Relaxed structures: Pbcn Rh2S3(100) on Fd-3m Si(100)

2 cells of Rh2S3(100) on 5 of Si(100), with [01-1] along [01-3]; the film is strained by +1.4% and −1.2% in the plane and +0.1% along its normal. The learned potential PET-MAD placed the film on the substrate, for up to three pairs of terminations. DFT then relaxed up to 6 Å on each side of the interface, with the rest of the substrate held and the rest of the film rigid, and the same atoms of each slab alone.

The interface (10 H, 48 Rh, 72 S and 85 Si atoms), relaxed in r2SCAN+rVV10:
215
Lattice="3.8403 7.6806 0 -7.6806 3.8403 0 0 0 64" pbc="T T F"
H -1.918 1.659 7.716
H -5.758 5.5 7.716
H -1.918 5.5 7.716
H 1.923 5.5 7.716
H -1.918 9.34 7.716
H -5.766 3.691 8.866
H -1.926 3.691 8.866
H -5.766 7.531 8.866
H -1.926 7.531 8.866
H 1.915 7.531 8.866
Si -1.92 2.223 9.09
Si -5.761 6.063 9.09
Si -1.92 6.063 9.09
Si 1.92 6.063 9.09
Si -1.92 9.904 9.09
Si -0.001 1.895 10.381
Si -3.842 5.736 10.381
Si -0.001 5.736 10.381
Si -3.842 9.576 10.381
Si -0.001 9.576 10.381
Si -3.84 3.818 11.737
Si 0 3.818 11.737
Si -3.84 7.658 11.737
Si 0 7.658 11.737
Si -3.84 11.498 11.737
Si -5.761 3.842 13.093
Si -1.921 3.842 13.093
Si 1.92 3.842 13.093
Si -1.921 7.683 13.093
Si 1.92 7.683 13.093
Si -1.92 1.92 14.448
Si -5.76 5.76 14.448
Si -1.92 5.76 14.448
Si 1.92 5.76 14.448
Si -1.92 9.601 14.448
Si -3.84 1.92 15.806
Si 0 1.92 15.806
Si -3.84 5.76 15.806
Si 0 5.76 15.806
Si -3.84 9.601 15.806
Si 0 0 17.163
Si -3.84 3.84 17.163
Si 0 3.84 17.163
Si -3.84 7.681 17.163
Si 0 7.681 17.163
Si -5.76 3.84 18.521
Si -1.92 3.84 18.521
Si 1.92 3.84 18.521
Si -1.92 7.681 18.521
Si 1.92 7.681 18.521
Si -1.92 1.92 19.879
Si -5.76 5.76 19.879
Si -1.92 5.76 19.879
Si 1.92 5.76 19.879
Si -1.92 9.601 19.879
Si -3.84 1.92 21.237
Si 0 1.92 21.237
Si -3.84 5.76 21.237
Si 0 5.76 21.237
Si -3.84 9.601 21.237
Si 0 0 22.594
Si -3.84 3.84 22.594
Si 0 3.84 22.594
Si -3.84 7.681 22.594
Si 0 7.681 22.594
Si -5.76 3.84 23.952
Si -1.92 3.84 23.952
Si 1.92 3.84 23.952
Si -1.92 7.681 23.952
Si 1.92 7.681 23.952
Si -1.92 1.92 25.31
Si -5.76 5.76 25.31
Si -1.92 5.76 25.31
Si 1.92 5.76 25.31
Si -1.92 9.601 25.31
Si -0.008 9.523 26.631
Si 0.016 1.962 26.7
Si -0.009 5.699 26.672
Si -3.836 5.824 26.67
Si -3.845 9.635 26.669
Si -3.809 3.811 27.86
Si -7.648 3.878 28.029
Si -0.042 7.594 28.008
Si -3.853 7.765 28.093
Si -0.014 3.85 28.156
Si -5.646 3.791 29.268
Si 1.909 7.772 29.293
Si -2.042 3.752 29.387
Si -1.912 7.749 29.461
Si 1.921 3.933 29.564
Si -5.108 5.73 30.525
Si -2.689 5.775 30.485
Si -2.608 1.841 30.724
Si -1.224 9.659 30.677
Si 1.956 5.994 30.813
S 0.265 6.666 32.003
S -2.36 4.73 32.39
S -4.317 10.518 32.381
S -5.696 4.886 32.469
Rh -1.979 10.21 32.821
Rh 1.706 8.487 32.878
Rh -0.153 4.576 33.028
Rh -3.908 6.4 32.966
S 1.94 3.96 33.744
S -2.608 8.14 33.725
S -3.822 2.045 33.812
S -0.779 2.444 33.801
Rh -6.372 5.69 34.724
Rh -4.442 9.503 34.668
Rh -2.52 3.791 34.781
Rh -0.552 7.609 34.787
S -6.47 3.35 35.113
S -0.692 5.309 35.147
S -4.019 5.572 35.147
S 1.784 7.458 35.114
S 0.262 2.396 36.736
S -1.672 8.167 36.738
S -4.943 8.454 36.716
S -3.048 2.667 36.755
Rh -1.548 0.885 37.14
Rh -5.406 2.792 37.139
Rh 0.391 4.719 37.13
Rh -3.477 6.676 37.135
S -4.702 4.925 38.042
S -1.643 5.37 38.046
S 1.058 6.845 38.042
S -3.563 11.13 38.046
Rh -2.873 3.634 38.947
Rh -6.717 5.569 38.95
Rh -0.957 7.489 38.95
Rh -4.793 9.395 38.947
S -1.406 1.843 39.331
S 1.065 4.056 39.328
S -3.327 7.603 39.331
S -0.855 9.817 39.328
S -2.368 4.723 40.998
S -5.656 5.017 40.998
S 0.105 6.937 40.998
S -4.288 10.484 40.998
Rh -0.001 4.608 41.379
Rh -3.833 6.516 41.381
Rh 1.927 8.437 41.381
Rh -1.921 10.369 41.379
S -3.745 2.045 42.286
S -0.683 2.493 42.285
S -5.665 7.806 42.286
S -2.604 8.253 42.285
Rh -2.514 3.783 43.193
Rh -6.35 5.689 43.194
Rh -0.59 7.609 43.194
Rh -4.434 9.544 43.193
S -6.451 3.361 43.574
S -0.691 5.281 43.574
S -3.981 5.575 43.578
S 1.78 7.496 43.578
S 0.273 2.4 45.246
S -3.02 2.694 45.243
S -1.647 8.16 45.246
S -4.94 8.454 45.243
Rh -1.553 0.902 45.627
Rh -5.391 2.811 45.628
Rh 0.37 4.731 45.628
Rh -3.473 6.662 45.627
S -4.702 4.925 46.534
S -1.643 5.37 46.537
S 1.058 6.845 46.534
S -3.563 11.13 46.537
Rh -2.873 3.634 47.438
Rh -6.717 5.569 47.441
Rh -0.957 7.489 47.441
Rh -4.793 9.395 47.438
S -1.406 1.843 47.822
S 1.065 4.056 47.82
S -3.327 7.603 47.822
S -0.855 9.817 47.82
S -2.368 4.723 49.489
S -5.656 5.017 49.489
S 0.105 6.937 49.489
S -4.288 10.484 49.489
Rh -0.001 4.608 49.87
Rh -3.833 6.516 49.873
Rh 1.927 8.437 49.873
Rh -1.921 10.369 49.87
S -3.745 2.045 50.778
S -0.683 2.493 50.776
S -5.665 7.806 50.778
S -2.604 8.253 50.776
Rh -2.512 3.782 51.687
Rh -6.342 5.678 51.686
Rh -0.582 7.598 51.686
Rh -4.432 9.542 51.687
S -6.449 3.364 52.07
S -0.689 5.284 52.07
S -3.982 5.57 52.072
S 1.779 7.49 52.072
S 0.234 2.423 53.667
S -3.044 2.655 53.667
S -1.686 8.183 53.667
S -4.964 8.415 53.667
Rh -1.558 0.891 54.1
Rh -5.398 2.803 54.099
Rh 0.362 4.723 54.099
Rh -3.479 6.651 54.1
S -4.781 4.964 55.072
S -1.69 5.29 55.067
S 0.98 6.884 55.072
S -3.61 11.051 55.067
Rh 0.81 1.789 55.777
Rh -2.956 3.507 55.776
Rh -1.11 7.55 55.777
Rh -4.876 9.268 55.776
S -1.451 1.857 56.302
S 1.033 4.014 56.303
S -3.372 7.618 56.302
S -0.888 9.775 56.303

The strained slab of Pbcn Rh2S3(100) alone (48 Rh and 72 S atoms), relaxed in r2SCAN+rVV10:
120
Lattice="3.8403 7.6806 0 -7.6806 3.8403 0 0 0 38.4" pbc="T T F"
S -2.41 4.721 7.31
S -5.702 4.998 7.311
S 0.059 6.918 7.311
S -4.33 10.482 7.31
Rh -0.159 4.678 7.832
Rh -3.926 6.383 7.832
Rh 1.834 8.303 7.832
Rh -2.079 10.438 7.832
S -3.81 2.085 8.549
S -0.724 2.426 8.55
S 1.95 4.005 8.549
S -2.644 8.186 8.55
Rh -2.519 3.775 9.529
Rh -6.358 5.688 9.53
Rh -0.597 7.609 9.53
Rh -4.439 9.536 9.529
S -6.483 3.38 9.923
S -0.723 5.3 9.923
S -4.005 5.547 9.923
S 1.755 7.467 9.923
S 0.264 2.414 11.547
S -3.026 2.686 11.545
S -1.656 8.175 11.547
S -4.946 8.446 11.545
Rh -1.55 0.912 11.925
Rh -5.379 2.801 11.924
Rh 0.381 4.721 11.924
Rh -3.47 6.672 11.925
S -4.705 4.932 12.832
S -1.646 5.377 12.836
S 1.055 6.852 12.832
S -3.566 11.137 12.836
Rh -2.876 3.641 13.737
Rh -6.721 5.576 13.74
Rh -0.96 7.496 13.74
Rh -4.796 9.402 13.737
S -1.41 1.85 14.121
S 1.062 4.063 14.119
S -3.33 7.61 14.121
S -0.859 9.824 14.119
S -2.371 4.73 15.788
S -5.659 5.024 15.788
S 0.101 6.944 15.788
S -4.291 10.491 15.788
Rh -0.004 4.615 16.169
Rh -3.836 6.523 16.172
Rh 1.924 8.444 16.172
Rh -1.925 10.376 16.169
S -3.748 2.052 17.076
S -0.687 2.5 17.075
S -5.668 7.813 17.076
S -2.607 8.26 17.075
Rh -2.518 3.79 17.983
Rh -6.353 5.696 17.984
Rh -0.593 7.616 17.984
Rh -4.438 9.551 17.983
S -6.454 3.368 18.364
S -0.694 5.288 18.364
S -3.984 5.582 18.368
S 1.777 7.503 18.368
S 0.27 2.407 20.036
S -3.023 2.701 20.033
S -1.65 8.167 20.036
S -4.944 8.461 20.033
Rh -1.556 0.909 20.417
Rh -5.394 2.818 20.418
Rh 0.367 4.738 20.418
Rh -3.476 6.669 20.417
S -4.705 4.932 21.324
S -1.646 5.377 21.327
S 1.055 6.852 21.324
S -3.566 11.137 21.327
Rh -2.876 3.641 22.228
Rh -6.721 5.576 22.231
Rh -0.96 7.496 22.231
Rh -4.796 9.402 22.228
S -1.41 1.85 22.612
S 1.062 4.063 22.61
S -3.33 7.61 22.612
S -0.859 9.824 22.61
S -2.371 4.73 24.28
S -5.659 5.024 24.279
S 0.101 6.944 24.279
S -4.291 10.491 24.28
Rh -0.004 4.615 24.661
Rh -3.836 6.523 24.663
Rh 1.924 8.444 24.663
Rh -1.925 10.376 24.661
S -3.748 2.052 25.568
S -0.687 2.5 25.566
S -5.668 7.813 25.568
S -2.607 8.26 25.566
Rh -2.515 3.789 26.477
Rh -6.346 5.685 26.476
Rh -0.585 7.605 26.476
Rh -4.435 9.549 26.477
S -6.452 3.371 26.86
S -0.692 5.291 26.86
S -3.985 5.577 26.862
S 1.775 7.497 26.862
S 0.231 2.43 28.457
S -3.047 2.662 28.457
S -1.689 8.19 28.457
S -4.967 8.422 28.457
Rh -1.562 0.898 28.89
Rh -5.402 2.81 28.89
Rh 0.359 4.73 28.89
Rh -3.482 6.658 28.89
S -4.784 4.971 29.862
S -1.693 5.298 29.857
S 0.976 6.891 29.862
S -3.613 11.058 29.857
Rh 0.807 1.796 30.567
Rh -2.959 3.514 30.566
Rh -1.113 7.557 30.567
Rh -4.88 9.275 30.566
S -1.455 1.864 31.092
S 1.029 4.021 31.093
S -3.375 7.625 31.092
S -0.891 9.782 31.093
